Relaxed structures: HfTaSi

The outermost plane of Hf on both faces of a (001) film of HfTaSi was replaced by Ti, Zr or Nb. The film has 6 atoms in its cell. They relaxed, at the in-plane lattice that an earlier step gave it.

A (001) film of HfTaSi, about 7 Å thick (on the ordered crystal's own axes), relaxed in PBEsol (our DFT code):
6
Lattice="3.7994 0 0 0 3.7994 0 0 0 18.1502" pbc="T T F"
Hf 1.9 1.9 6.725
Si 0 0 7.096
Ta 1.9 0 9.075
Ta 0 1.9 9.075
Si 0 0 11.054
Hf 1.9 1.9 11.425

A (001) film of HfTaSi, about 7 Å thick (on the ordered crystal's own axes), relaxed in LDA (VASP):
6
Lattice="3.7994 0 0 0 3.7994 0 0 0 18.1502" pbc="T T F"
Hf 1.9 1.9 6.761
Si 0 0 7.1
Ta 1.9 0 9.075
Ta 0 1.9 9.075
Si 0 0 11.05
Hf 1.9 1.9 11.39

A (001) film of HfTaSi, about 7 Å thick (on the ordered crystal's own axes), relaxed in r2SCAN (GPAW):
6
Lattice="3.7994 0 0 0 3.7994 0 0 0 18.1502" pbc="T T F"
Hf 1.9 1.9 6.695
Si 0 0 7.08
Ta 1.9 0 9.075
Ta 0 1.9 9.075
Si 0 0 11.07
Hf 1.9 1.9 11.455

A (001) film of HfTaSi, about 7 Å thick (on the ordered crystal's own axes), relaxed in TM (VASP):
6
Lattice="3.7994 0 0 0 3.7994 0 0 0 18.1502" pbc="T T F"
Hf 1.9 1.9 6.72
Si 0 0 7.099
Ta 1.9 0 9.075
Ta 0 1.9 9.075
Si 0 0 11.051
Hf 1.9 1.9 11.43

A (001) film of HfTaSi, about 7 Å thick (on the ordered crystal's own axes), with Ti for the outermost Hf, relaxed in PBEsol (our DFT code):
6
Lattice="3.7994 0 0 0 3.7994 0 0 0 17.696" pbc="T T F"
Ti 1.9 1.9 6.635
Si 0 0 6.859
Ta 1.9 0 8.848
Ta 0 1.9 8.848
Si 0 0 10.837
Ti 1.9 1.9 11.061

A (001) film of HfTaSi, about 7 Å thick (on the ordered crystal's own axes), with Ti for the outermost Hf, relaxed in LDA (VASP):
6
Lattice="3.7994 0 0 0 3.7994 0 0 0 17.696" pbc="T T F"
Ti 1.9 1.9 6.665
Si 0 0 6.868
Ta 1.9 0 8.848
Ta 0 1.9 8.848
Si 0 0 10.828
Ti 1.9 1.9 11.031

A (001) film of HfTaSi, about 7 Å thick (on the ordered crystal's own axes), with Ti for the outermost Hf, relaxed in r2SCAN (GPAW):
6
Lattice="3.7994 0 0 0 3.7994 0 0 0 17.696" pbc="T T F"
Ti 1.9 1.9 6.605
Si 0 0 6.841
Ta 1.9 0 8.848
Ta 0 1.9 8.848
Si 0 0 10.856
Ti 1.9 1.9 11.091

A (001) film of HfTaSi, about 7 Å thick (on the ordered crystal's own axes), with Ti for the outermost Hf, relaxed in TM (VASP):
6
Lattice="3.7994 0 0 0 3.7994 0 0 0 17.696" pbc="T T F"
Ti 1.9 1.9 6.615
Si 0 0 6.855
Ta 1.9 0 8.848
Ta 0 1.9 8.848
Si 0 0 10.841
Ti 1.9 1.9 11.081

A (001) film of HfTaSi, about 7 Å thick (on the ordered crystal's own axes), with Zr for the outermost Hf, relaxed in PBEsol (our DFT code):
6
Lattice="3.7994 0 0 0 3.7994 0 0 0 17.696" pbc="T T F"
Zr 1.9 1.9 6.436
Si 0 0 6.89
Ta 1.9 0 8.848
Ta 0 1.9 8.848
Si 0 0 10.806
Zr 1.9 1.9 11.26

A (001) film of HfTaSi, about 7 Å thick (on the ordered crystal's own axes), with Zr for the outermost Hf, relaxed in LDA (VASP):
6
Lattice="3.7994 0 0 0 3.7994 0 0 0 17.696" pbc="T T F"
Zr 1.9 1.9 6.463
Si 0 0 6.895
Ta 1.9 0 8.848
Ta 0 1.9 8.848
Si 0 0 10.801
Zr 1.9 1.9 11.233

A (001) film of HfTaSi, about 7 Å thick (on the ordered crystal's own axes), with Zr for the outermost Hf, relaxed in r2SCAN (GPAW):
6
Lattice="3.7994 0 0 0 3.7994 0 0 0 17.696" pbc="T T F"
Zr 1.9 1.9 6.403
Si 0 0 6.875
Ta 1.9 0 8.848
Ta 0 1.9 8.848
Si 0 0 10.821
Zr 1.9 1.9 11.293

A (001) film of HfTaSi, about 7 Å thick (on the ordered crystal's own axes), with Zr for the outermost Hf, relaxed in TM (VASP):
6
Lattice="3.7994 0 0 0 3.7994 0 0 0 17.696" pbc="T T F"
Zr 1.9 1.9 6.422
Si 0 0 6.895
Ta 1.9 0 8.848
Ta 0 1.9 8.848
Si 0 0 10.801
Zr 1.9 1.9 11.274

A (001) film of HfTaSi, about 7 Å thick (on the ordered crystal's own axes), with Nb for the outermost Hf, relaxed in PBEsol (our DFT code):
6
Lattice="3.7994 0 0 0 3.7994 0 0 0 17.696" pbc="T T F"
Nb 1.9 1.9 6.615
Si 0 0 6.829
Ta 1.9 0 8.848
Ta 0 1.9 8.848
Si 0 0 10.867
Nb 1.9 1.9 11.081

A (001) film of HfTaSi, about 7 Å thick (on the ordered crystal's own axes), with Nb for the outermost Hf, relaxed in LDA (VASP):
6
Lattice="3.7994 0 0 0 3.7994 0 0 0 17.696" pbc="T T F"
Nb 1.9 1.9 6.637
Si 0 0 6.84
Ta 1.9 0 8.848
Ta 0 1.9 8.848
Si 0 0 10.856
Nb 1.9 1.9 11.059

A (001) film of HfTaSi, about 7 Å thick (on the ordered crystal's own axes), with Nb for the outermost Hf, relaxed in r2SCAN (GPAW):
6
Lattice="3.7994 0 0 0 3.7994 0 0 0 17.696" pbc="T T F"
Nb 1.9 1.9 6.591
Si 0 0 6.804
Ta 1.9 0 8.848
Ta 0 1.9 8.848
Si 0 0 10.892
Nb 1.9 1.9 11.105

A (001) film of HfTaSi, about 7 Å thick (on the ordered crystal's own axes), with Nb for the outermost Hf, relaxed in TM (VASP):
6
Lattice="3.7994 0 0 0 3.7994 0 0 0 17.696" pbc="T T F"
Nb 1.9 1.9 6.605
Si 0 0 6.828
Ta 1.9 0 8.848
Ta 0 1.9 8.848
Si 0 0 10.868
Nb 1.9 1.9 11.091
